Relaxed structures: Fm-3m LaS(100) on R3m NiS(11-20)

3 cells of LaS(100) on 3 of NiS(11-20), with [001] along [1-102]; the film is strained by +1.8% and −2.7% in the plane and +0.3% along its normal. The learned potential PET-MAD placed the film on the substrate, for up to three pairs of terminations. DFT then relaxed up to 6 Å on each side of the interface, with the rest of the substrate held and the rest of the film rigid, and the same atoms of each slab alone.

The strained slab of Fm-3m LaS(100) alone (12 La and 12 S atoms), relaxed in r2SCAN+rVV10:
24
Lattice="2.0784 5.4683 0 -7.2745 5.4683 0 0 0 22.4" pbc="T T F"
S -0.548 1.242 6.674
S -2.28 4.887 6.674
S -4.013 8.532 6.674
La 0.491 3.976 6.921
La -5.052 5.798 6.921
La -1.241 7.621 6.921
La -0.548 1.241 9.691
La -2.281 4.887 9.691
La -4.013 8.533 9.691
S 0.49 3.975 9.753
S -5.052 5.799 9.753
S -1.241 7.621 9.753
S -0.55 1.241 12.655
La 0.493 3.974 12.664
S -2.282 4.887 12.655
La -5.05 5.797 12.664
La -1.239 7.62 12.664
S -4.014 8.532 12.655
La -0.549 1.238 15.465
La -2.281 4.884 15.465
La -4.013 8.529 15.465
S 0.49 3.973 15.716
S -5.053 5.796 15.716
S -1.242 7.619 15.716

The interface (12 La, 27 Ni and 39 S atoms), relaxed in r2SCAN+rVV10:
78
Lattice="2.0784 5.4683 0 -7.2745 5.4683 0 0 0 38.4" pbc="T T F"
S -6.166 6.144 6.854
S -3.049 6.144 6.854
S 0.069 6.144 6.854
Ni -4.642 4.707 7.487
Ni -1.525 4.707 7.487
Ni 1.593 4.707 7.487
S -3.1 3.534 8.407
S 0.018 3.534 8.407
S -4.139 9.002 8.407
Ni -0.121 1.38 8.609
Ni -4.278 6.848 8.609
Ni -1.16 6.848 8.609
Ni -4.148 4.801 9.952
Ni -1.03 4.801 9.952
Ni -5.187 10.269 9.952
S -5.815 6.415 10.173
S -2.697 6.415 10.173
S 0.42 6.415 10.173
S -3.71 3.654 11.756
S -0.593 3.654 11.756
S -4.75 9.122 11.756
Ni -2.082 2.014 12.103
Ni -6.239 7.483 12.103
Ni -3.121 7.483 12.103
S -0.593 0.894 13.349
Ni -5.2 4.174 13.349
Ni -2.082 4.174 13.349
Ni 1.036 4.174 13.349
S -4.75 6.362 13.349
S -1.632 6.362 13.349
Ni -2.082 2.014 14.596
Ni -6.239 7.483 14.596
Ni -3.121 7.483 14.596
S -0.58 3.642 14.948
S -4.739 9.111 14.941
S -3.698 3.645 14.953
S -5.878 6.384 16.507
S -2.755 6.366 16.522
S 0.37 6.379 16.508
Ni -4.222 4.81 16.734
Ni -1.08 4.796 16.732
Ni -5.265 10.279 16.716
Ni -0.21 1.361 18.012
Ni -1.245 6.818 18.007
Ni -4.401 6.851 17.998
S -0.517 3.443 18.432
S -4.662 8.945 18.388
S -3.652 3.435 18.478
Ni -2.082 4.649 19.308
Ni 1.051 4.648 19.26
Ni -5.223 4.713 19.272
S -6.789 6.019 20.037
S -0.532 5.996 19.985
S -3.644 6.099 19.973
La -3.558 2.834 21.32
La 0.317 4.629 22.238
La -5.222 6.322 22.344
S -4.14 9.029 22.703
S -0.817 1.951 22.767
S -2.474 5.333 22.829
S 0.336 4.54 25.453
S -5.233 6.349 25.462
La -0.744 1.817 25.596
S -3.503 2.695 25.58
La -2.451 5.426 25.597
La -4.167 9.074 25.598
S -0.725 1.792 28.512
La -3.493 2.702 28.521
La 0.318 4.525 28.521
S -2.457 5.438 28.512
La -5.225 6.348 28.521
S -4.189 9.083 28.512
La -0.724 1.789 31.323
La -2.456 5.435 31.323
La -4.188 9.08 31.323
S -3.496 2.702 31.573
S 0.315 4.524 31.573
S -5.228 6.347 31.573

The interface (12 La, 27 Ni and 39 S atoms), relaxed in r2SCAN+rVV10:
78
Lattice="2.0784 5.4683 0 -7.2745 5.4683 0 0 0 38.4" pbc="T T F"
S -4.47 3.625 6.968
S -1.353 3.625 6.968
S -5.509 9.094 6.968
Ni -2.939 2.309 7.621
Ni 0.179 2.309 7.621
Ni -3.978 7.778 7.621
S -5.582 6.426 8.521
S -2.464 6.426 8.521
S 0.654 6.426 8.521
Ni -4.292 4.643 8.937
Ni -1.174 4.643 8.937
Ni -5.331 10.111 8.937
Ni 0.06 1.426 10.185
S -2.753 3.626 10.22
S 0.365 3.626 10.22
Ni -4.096 6.894 10.185
Ni -0.979 6.894 10.185
S -3.792 9.094 10.22
Ni -4.197 4.761 11.432
Ni -1.079 4.761 11.432
Ni -5.236 10.229 11.432
S -5.789 6.388 11.781
S -2.671 6.388 11.781
S 0.447 6.388 11.781
S -3.71 3.654 13.33
S -0.593 3.654 13.33
S -4.75 9.122 13.33
Ni -2.082 2.014 13.677
Ni -6.239 7.483 13.677
Ni -3.121 7.483 13.677
Ni -5.202 4.168 14.91
Ni -2.056 4.202 14.921
S -4.768 6.35 14.897
S -1.608 6.379 14.902
S -0.628 0.895 14.982
Ni 1.056 4.166 14.961
Ni -3.096 7.483 16.11
Ni -2.076 2.107 16.195
Ni -6.286 7.434 16.188
S -3.679 3.718 16.503
S -0.519 3.763 16.534
S -4.696 8.968 16.521
S -6.007 6.02 17.987
S -2.734 6.45 18.011
S -1.85 1.463 18.375
Ni -4.179 4.835 18.429
Ni -0.98 5.121 18.624
Ni -4.64 9.56 18.597
Ni 0.179 1.95 19.092
Ni -4.62 7.115 19.137
Ni -1.51 7.841 19.312
S 0.633 3.971 19.599
S -2.56 4.212 19.85
S -3.414 8.613 20.122
La -0.179 6.053 21.419
La -5.633 7.968 21.895
La -3.937 4.175 22.232
S -1.125 3.244 22.636
S -6.757 5.271 22.582
S -2.809 6.832 22.695
S -3.924 4.207 25.343
S -5.636 7.875 25.327
La -1.131 3.3 25.45
La -6.707 5.151 25.447
S -0.105 6.038 25.419
La -2.868 6.937 25.498
S -1.144 3.307 28.379
La -3.912 4.216 28.388
S -6.687 5.129 28.379
La -0.102 6.039 28.388
S -2.876 6.952 28.379
La -5.644 7.862 28.388
La -1.143 3.304 31.189
La -6.686 5.126 31.189
La -2.876 6.949 31.189
S -3.915 4.216 31.44
S -0.105 6.039 31.44
S -5.647 7.862 31.44
